Relaxed structures: P4/nmm SnO(001) on Cmcm MgTi2O5(001)

5 cells of SnO(001) on 4 of MgTi2O5(001), with [100] along [100]; the film is strained by +2.2% and −1.7% in the plane and +0.5% along its normal. The learned potential PET-MAD placed the film on the substrate, for up to three pairs of terminations. DFT then relaxed up to 6 Å on each side of the interface, with the rest of the substrate held and the rest of the film rigid, and the same atoms of each slab alone.

The interface (16 Mg, 130 O, 50 Sn and 32 Ti atoms), relaxed in r2SCAN+rVV10:
228
Lattice="3.7316 0 0 0 19.4103 0 0 0 57.6" pbc="T T F"
O 1.865 4.427 7.242
O 3.731 9.279 7.242
O 1.865 14.132 7.242
O 3.731 18.984 7.242
O 1.866 1.772 7.722
O 0 6.624 7.722
O 1.866 11.477 7.722
O 0 16.329 7.722
Ti 3.73 1.22 7.891
Ti 1.864 6.073 7.891
Ti 3.73 10.925 7.891
Ti 1.864 15.778 7.891
Ti 1.864 3.481 8.904
Ti 3.73 8.333 8.904
Ti 1.864 13.186 8.904
Ti 3.73 18.038 8.904
O 0 3.031 8.982
O 1.866 7.883 8.982
O 0 12.736 8.982
O 1.866 17.588 8.982
O 3.73 0.427 9.53
O 1.865 5.279 9.53
O 3.73 10.132 9.53
O 1.865 14.984 9.53
O 1.866 2.743 10.836
O 0 7.596 10.836
O 1.866 12.448 10.836
O 0 17.301 10.836
Mg 3.731 1.929 10.888
Mg 1.865 6.782 10.888
Mg 3.731 11.634 10.888
Mg 1.865 16.487 10.888
O 0 0.456 12.212
O 1.866 5.309 12.212
O 0 10.161 12.212
O 1.866 15.014 12.212
O 0 3.044 12.722
Ti 1.866 3.56 12.678
O 1.866 7.897 12.722
Ti 0 8.412 12.678
O 0 12.749 12.722
Ti 1.866 13.265 12.678
O 1.866 17.602 12.722
Ti 0 18.117 12.678
Ti 0 1.293 14.011
O 1.866 1.808 13.967
Ti 1.866 6.145 14.011
O 0 6.661 13.967
Ti 0 10.998 14.011
O 1.866 11.513 13.967
Ti 1.866 15.85 14.011
O 0 16.366 13.967
O 1.866 4.396 14.477
O 0 9.249 14.477
O 1.866 14.102 14.477
O 0 18.954 14.477
O 0 2.116 15.837
Mg 1.866 2.945 15.837
O 1.866 6.968 15.837
Mg 0 7.798 15.837
O 0 11.821 15.837
Mg 1.866 12.65 15.837
O 1.866 16.674 15.837
Mg 0 17.503 15.837
O 1.866 4.396 17.197
O 0 9.249 17.197
O 1.866 14.102 17.197
O 0 18.954 17.197
Ti 0 1.293 17.663
O 1.866 1.808 17.707
Ti 1.866 6.145 17.663
O 0 6.661 17.707
Ti 0 10.998 17.663
O 1.866 11.513 17.707
Ti 1.866 15.85 17.663
O 0 16.366 17.707
O 0 3.044 18.951
Ti 1.866 3.56 18.995
O 1.866 7.897 18.951
Ti 0 8.412 18.995
O 0 12.749 18.951
Ti 1.866 13.265 18.995
O 1.866 17.602 18.951
Ti 0 18.117 18.995
O 0 0.456 19.461
O 1.866 5.309 19.461
O 0 10.161 19.461
O 1.866 15.014 19.461
Mg 0.004 1.898 20.841
O 1.871 2.739 20.825
Mg 1.858 6.751 20.835
O 3.723 7.59 20.82
Mg 0.011 11.606 20.836
O 1.877 12.451 20.825
Mg 1.858 16.457 20.842
O 3.724 17.304 20.828
O 0.013 0.447 22.204
O 1.843 5.288 22.184
O 0.025 10.137 22.177
O 1.851 14.999 22.199
Ti 1.87 3.568 22.63
Ti 3.721 8.416 22.625
Ti 1.882 13.271 22.632
Ti 3.721 18.132 22.632
O 0.009 3.054 22.707
O 1.85 7.904 22.696
O 0.021 12.764 22.697
O 1.851 17.622 22.703
O 1.888 1.782 23.908
O 3.697 6.628 23.881
O 1.906 11.48 23.865
O 3.702 16.335 23.884
Ti 0.023 1.307 24.046
Ti 1.831 6.151 24.022
Ti 0.039 10.997 24.012
Ti 1.837 15.855 24.031
O 1.864 4.406 24.498
O 3.728 9.25 24.498
O 1.879 14.111 24.525
O 3.723 18.974 24.52
Mg 1.907 2.857 25.634
Mg 3.674 7.683 25.622
Mg 1.931 12.517 25.622
Mg 3.682 17.395 25.615
O 1.807 7.018 25.739
O 0.068 11.879 25.704
O 1.814 16.789 25.716
O 0.042 2.21 25.764
Sn 2.753 4.446 28.422
Sn 2.774 0.478 28.472
Sn 2.782 8.397 28.551
Sn 2.732 12.272 28.697
Sn 2.786 16.045 28.67
O 2.762 2.479 29.521
O 2.767 6.397 29.546
O 0.885 4.452 29.601
O 0.897 0.536 29.678
O 0.927 8.352 29.718
O 2.758 10.293 29.72
O 2.773 18.007 29.73
O 0.862 12.221 29.866
O 2.763 14.146 29.865
O 0.926 16.068 29.873
Sn 0.895 2.487 30.719
Sn 0.902 6.359 30.751
Sn 0.892 10.263 30.908
Sn 0.91 18.056 30.891
Sn 0.896 14.169 31.016
Sn 2.764 0.561 33.37
Sn 2.764 4.443 33.37
Sn 2.764 8.325 33.37
Sn 2.764 12.207 33.37
Sn 2.764 16.089 33.37
O 2.762 2.501 34.487
O 2.762 6.383 34.487
O 2.762 10.265 34.487
O 2.762 14.147 34.487
O 2.762 18.029 34.487
O 0.897 0.561 34.553
O 0.897 4.443 34.553
O 0.897 8.325 34.553
O 0.897 12.207 34.553
O 0.897 16.09 34.553
Sn 0.897 2.502 35.669
Sn 0.897 6.384 35.669
Sn 0.897 10.266 35.669
Sn 0.897 14.148 35.669
Sn 0.897 18.03 35.669
Sn 2.764 0.561 38.163
Sn 2.764 4.443 38.163
Sn 2.764 8.325 38.163
Sn 2.764 12.207 38.163
Sn 2.764 16.089 38.163
O 0.897 0.561 39.346
O 2.762 2.501 39.28
O 0.897 4.443 39.346
O 2.762 6.383 39.28
O 0.897 8.325 39.346
O 2.762 10.265 39.28
O 0.897 12.207 39.346
O 2.762 14.147 39.28
O 0.897 16.09 39.346
O 2.762 18.029 39.28
Sn 0.897 2.502 40.462
Sn 0.897 6.384 40.462
Sn 0.897 10.266 40.462
Sn 0.897 14.148 40.462
Sn 0.897 18.03 40.462
Sn 2.764 0.561 42.957
Sn 2.764 4.443 42.957
Sn 2.764 8.325 42.957
Sn 2.764 12.207 42.957
Sn 2.764 16.089 42.957
O 0.897 0.561 44.139
O 2.762 2.501 44.073
O 0.897 4.443 44.139
O 2.762 6.383 44.073
O 0.897 8.325 44.139
O 2.762 10.265 44.073
O 0.897 12.207 44.139
O 2.762 14.147 44.073
O 0.897 16.09 44.139
O 2.762 18.029 44.073
Sn 0.897 2.502 45.255
Sn 0.897 6.384 45.255
Sn 0.897 10.266 45.255
Sn 0.897 14.148 45.255
Sn 0.897 18.03 45.255
Sn 2.759 0.565 47.875
Sn 2.759 4.447 47.875
Sn 2.759 8.329 47.875
Sn 2.759 12.211 47.875
Sn 2.759 16.093 47.875
O 2.756 2.506 48.987
O 2.756 6.388 48.987
O 2.756 10.27 48.987
O 2.756 14.152 48.987
O 2.756 18.034 48.987
O 0.891 0.564 49.06
O 0.891 4.446 49.06
O 0.891 8.328 49.06
O 0.891 12.21 49.06
O 0.891 16.092 49.06
Sn 0.892 2.504 50.181
Sn 0.892 6.386 50.181
Sn 0.892 10.268 50.181
Sn 0.892 14.151 50.181
Sn 0.892 18.033 50.181

The strained slab of P4/nmm SnO(001) alone (50 O and 50 Sn atoms), relaxed in r2SCAN+rVV10:
100
Lattice="3.7316 0 0 0 19.4103 0 0 0 35.84" pbc="T T F"
Sn 2.767 0.552 7.114
Sn 2.767 4.434 7.114
Sn 2.767 8.316 7.115
Sn 2.767 12.198 7.115
Sn 2.767 16.08 7.114
O 2.767 2.493 8.233
O 2.767 6.375 8.233
O 2.767 10.257 8.233
O 2.768 14.139 8.232
O 2.768 18.021 8.232
O 0.901 0.553 8.305
O 0.901 4.434 8.305
O 0.901 8.316 8.306
O 0.901 12.198 8.305
O 0.902 16.08 8.305
Sn 0.901 2.493 9.42
Sn 0.901 6.375 9.42
Sn 0.901 10.257 9.42
Sn 0.902 14.139 9.419
Sn 0.901 18.022 9.419
Sn 2.77 0.55 11.986
Sn 2.77 4.433 11.986
Sn 2.77 8.315 11.986
Sn 2.77 12.197 11.986
Sn 2.77 16.079 11.986
O 2.769 2.491 13.102
O 2.769 6.373 13.102
O 2.769 10.255 13.102
O 2.769 14.137 13.102
O 2.769 18.019 13.102
O 0.904 0.551 13.168
O 0.904 4.433 13.168
O 0.904 8.315 13.168
O 0.904 12.197 13.168
O 0.904 16.079 13.168
Sn 0.903 2.492 14.284
Sn 0.903 6.374 14.284
Sn 0.903 10.256 14.284
Sn 0.903 14.138 14.284
Sn 0.903 18.02 14.284
Sn 2.77 0.55 16.779
Sn 2.77 4.433 16.779
Sn 2.77 8.315 16.779
Sn 2.77 12.197 16.779
Sn 2.77 16.079 16.779
O 2.769 2.491 17.895
O 2.769 6.373 17.895
O 2.769 10.255 17.895
O 2.769 14.137 17.895
O 2.769 18.019 17.895
O 0.904 0.551 17.961
O 0.904 4.433 17.961
O 0.904 8.315 17.961
O 0.904 12.197 17.961
O 0.904 16.079 17.961
Sn 0.903 2.492 19.078
Sn 0.903 6.374 19.078
Sn 0.903 10.256 19.078
Sn 0.903 14.138 19.078
Sn 0.903 18.02 19.078
Sn 2.77 0.55 21.572
Sn 2.77 4.433 21.572
Sn 2.77 8.315 21.572
Sn 2.77 12.197 21.572
Sn 2.77 16.079 21.572
O 2.769 2.491 22.688
O 2.769 6.373 22.688
O 2.769 10.255 22.688
O 2.769 14.137 22.688
O 2.769 18.019 22.688
O 0.904 0.551 22.754
O 0.904 4.433 22.754
O 0.904 8.315 22.754
O 0.904 12.197 22.754
O 0.904 16.079 22.754
Sn 0.903 2.492 23.871
Sn 0.903 6.374 23.871
Sn 0.903 10.256 23.871
Sn 0.903 14.138 23.871
Sn 0.903 18.02 23.871
Sn 2.765 0.555 26.49
Sn 2.765 4.437 26.49
Sn 2.765 8.319 26.49
Sn 2.765 12.201 26.49
Sn 2.765 16.083 26.49
O 2.763 2.495 27.603
O 2.763 6.378 27.603
O 2.763 10.26 27.603
O 2.763 14.142 27.603
O 2.763 18.024 27.603
O 0.898 0.554 27.675
O 0.898 4.436 27.675
O 0.898 8.318 27.675
O 0.898 12.2 27.675
O 0.898 16.082 27.675
Sn 0.898 2.494 28.797
Sn 0.898 6.376 28.797
Sn 0.898 10.258 28.797
Sn 0.898 14.14 28.797
Sn 0.898 18.022 28.797

The interface (16 Mg, 130 O, 50 Sn and 32 Ti atoms), relaxed in r2SCAN+rVV10:
228
Lattice="3.7316 0 0 0 19.4103 0 0 0 56" pbc="T T F"
O 1.867 2.626 6.508
O 0.001 7.479 6.508
O 1.867 12.331 6.508
O 0.001 17.184 6.508
Mg 3.731 2.023 6.632
Mg 1.865 6.875 6.632
Mg 3.731 11.728 6.632
Mg 1.865 16.58 6.632
O 3.73 0.435 7.724
O 1.864 5.288 7.724
O 3.73 10.14 7.724
O 1.864 14.993 7.724
Ti 1.865 3.538 8.202
Ti 3.731 8.39 8.202
Ti 1.865 13.243 8.202
Ti 3.731 18.095 8.202
O 3.73 3.073 8.358
O 1.864 7.925 8.358
O 3.73 12.778 8.358
O 1.864 17.631 8.358
O 1.865 1.778 9.535
O 3.731 6.631 9.535
O 1.865 11.483 9.535
O 3.731 16.336 9.535
Ti 0.002 1.262 9.602
Ti 1.868 6.115 9.602
Ti 0.002 10.968 9.602
Ti 1.868 15.82 9.602
O 1.866 4.399 10.046
O 0.001 9.252 10.046
O 1.866 14.105 10.046
O 0.001 18.957 10.046
O 0 2.116 11.406
Mg 1.866 2.945 11.406
O 1.866 6.968 11.406
Mg 0 7.798 11.406
O 0 11.821 11.406
Mg 1.866 12.65 11.406
O 1.866 16.674 11.406
Mg 0 17.503 11.406
O 1.866 4.396 12.766
O 0 9.249 12.766
O 1.866 14.102 12.766
O 0 18.954 12.766
Ti 0 1.293 13.232
Ti 1.866 6.145 13.232
Ti 0 10.998 13.232
Ti 1.866 15.85 13.232
O 1.866 1.808 13.276
O 0 6.661 13.276
O 1.866 11.513 13.276
O 0 16.366 13.276
O 0 3.044 14.521
O 1.866 7.897 14.521
O 0 12.749 14.521
O 1.866 17.602 14.521
Ti 1.866 3.56 14.565
Ti 0 8.412 14.565
Ti 1.866 13.265 14.565
Ti 0 18.117 14.565
O 0 0.456 15.031
O 1.866 5.309 15.031
O 0 10.161 15.031
O 1.866 15.014 15.031
Mg 0 1.907 16.391
O 1.866 2.737 16.391
Mg 1.866 6.76 16.391
O 0 7.589 16.391
Mg 0 11.613 16.391
O 1.866 12.442 16.391
Mg 1.866 16.465 16.391
O 0 17.294 16.391
O 0 0.456 17.751
O 1.866 5.309 17.751
O 0 10.161 17.751
O 1.866 15.014 17.751
Ti 1.866 3.56 18.217
Ti 0 8.412 18.217
Ti 1.866 13.265 18.217
Ti 0 18.117 18.217
O 0 3.044 18.261
O 1.866 7.897 18.261
O 0 12.749 18.261
O 1.866 17.602 18.261
Ti 0 1.293 19.549
O 1.866 1.808 19.506
Ti 1.866 6.145 19.549
O 0 6.661 19.506
Ti 0 10.998 19.549
O 1.866 11.513 19.506
Ti 1.866 15.85 19.549
O 0 16.366 19.506
O 1.866 4.396 20.015
O 0 9.249 20.015
O 1.866 14.102 20.015
O 0 18.954 20.015
Mg 1.864 2.913 21.338
Mg 1.842 12.631 21.334
Mg 0.011 17.48 21.341
O 3.73 2.097 21.389
O 1.878 6.956 21.392
Mg 0.012 7.774 21.351
O 3.706 11.822 21.367
O 1.877 16.665 21.385
O 1.859 4.434 22.681
O 0.016 9.28 22.703
O 1.816 14.144 22.683
O 0.038 18.974 22.7
O 1.867 1.804 23.24
O 1.819 11.526 23.209
O 0.017 16.364 23.233
Ti 3.729 1.343 23.317
Ti 1.889 6.238 23.327
O 0.021 6.687 23.262
Ti 3.683 11.089 23.278
Ti 1.885 15.926 23.302
Ti 1.872 3.633 24.305
Ti 1.802 13.345 24.325
Ti 0.016 8.525 24.369
O 3.665 12.817 24.388
O 1.898 17.641 24.446
Ti 0.028 18.162 24.353
O 0.004 3.084 24.471
O 1.888 7.964 24.491
O 3.701 0.403 24.993
O 1.926 5.277 24.971
O 3.664 10.196 24.966
O 1.877 14.988 24.991
Sn 0.638 16.87 27.543
Sn 0.734 12.855 27.613
Sn 0.699 1.414 27.769
Sn 0.672 8.899 27.802
Sn 0.639 5.152 27.909
O 0.682 14.88 28.604
O 2.511 16.823 28.707
O 0.669 18.777 28.732
O 0.692 10.934 28.761
O 2.587 12.904 28.788
O 2.556 1.314 28.979
O 0.663 7.082 29.047
O 2.539 9 28.969
O 0.667 3.243 29.056
O 2.517 5.165 29.117
Sn 2.55 14.896 29.822
Sn 2.534 18.74 29.93
Sn 2.561 10.978 29.967
Sn 2.534 3.208 30.192
Sn 2.525 7.089 30.195
Sn 0.663 1.28 32.542
Sn 0.663 5.162 32.542
Sn 0.663 9.044 32.542
Sn 0.663 12.927 32.542
Sn 0.663 16.809 32.542
O 2.529 1.281 33.725
O 0.662 3.221 33.659
O 2.529 5.163 33.725
O 0.662 7.103 33.659
O 2.529 9.045 33.725
O 0.662 10.985 33.659
O 2.529 12.927 33.725
O 0.662 14.867 33.659
O 2.529 16.809 33.725
O 0.662 18.749 33.659
Sn 2.528 3.222 34.841
Sn 2.528 7.104 34.841
Sn 2.528 10.986 34.841
Sn 2.528 14.868 34.841
Sn 2.528 18.75 34.841
Sn 0.663 1.28 37.336
Sn 0.663 5.162 37.336
Sn 0.663 9.044 37.336
Sn 0.663 12.927 37.336
Sn 0.663 16.809 37.336
O 2.529 1.281 38.518
O 0.662 3.221 38.452
O 2.529 5.163 38.518
O 0.662 7.103 38.452
O 2.529 9.045 38.518
O 0.662 10.985 38.452
O 2.529 12.927 38.518
O 0.662 14.867 38.452
O 2.529 16.809 38.518
O 0.662 18.749 38.452
Sn 2.528 3.222 39.635
Sn 2.528 7.104 39.635
Sn 2.528 10.986 39.635
Sn 2.528 14.868 39.635
Sn 2.528 18.75 39.635
Sn 0.663 1.28 42.129
Sn 0.663 5.162 42.129
Sn 0.663 9.044 42.129
Sn 0.663 12.927 42.129
Sn 0.663 16.809 42.129
O 0.662 3.221 43.245
O 0.662 7.103 43.245
O 0.662 10.985 43.245
O 0.662 14.867 43.245
O 0.662 18.749 43.245
O 2.529 1.281 43.311
O 2.529 5.163 43.311
O 2.529 9.045 43.311
O 2.529 12.927 43.311
O 2.529 16.809 43.311
Sn 2.528 3.222 44.428
Sn 2.528 7.104 44.428
Sn 2.528 10.986 44.428
Sn 2.528 14.868 44.428
Sn 2.528 18.75 44.428
Sn 0.658 1.285 47.047
Sn 0.658 5.167 47.047
Sn 0.658 9.049 47.047
Sn 0.658 12.931 47.047
Sn 0.658 16.813 47.047
O 2.523 1.284 48.232
O 0.656 3.225 48.159
O 2.523 5.166 48.232
O 0.656 7.107 48.159
O 2.523 9.048 48.232
O 0.656 10.989 48.159
O 2.523 12.93 48.232
O 0.656 14.871 48.159
O 2.523 16.812 48.232
O 0.656 18.753 48.159
Sn 2.523 3.224 49.353
Sn 2.523 7.106 49.353
Sn 2.523 10.988 49.353
Sn 2.523 14.87 49.353
Sn 2.523 18.752 49.353
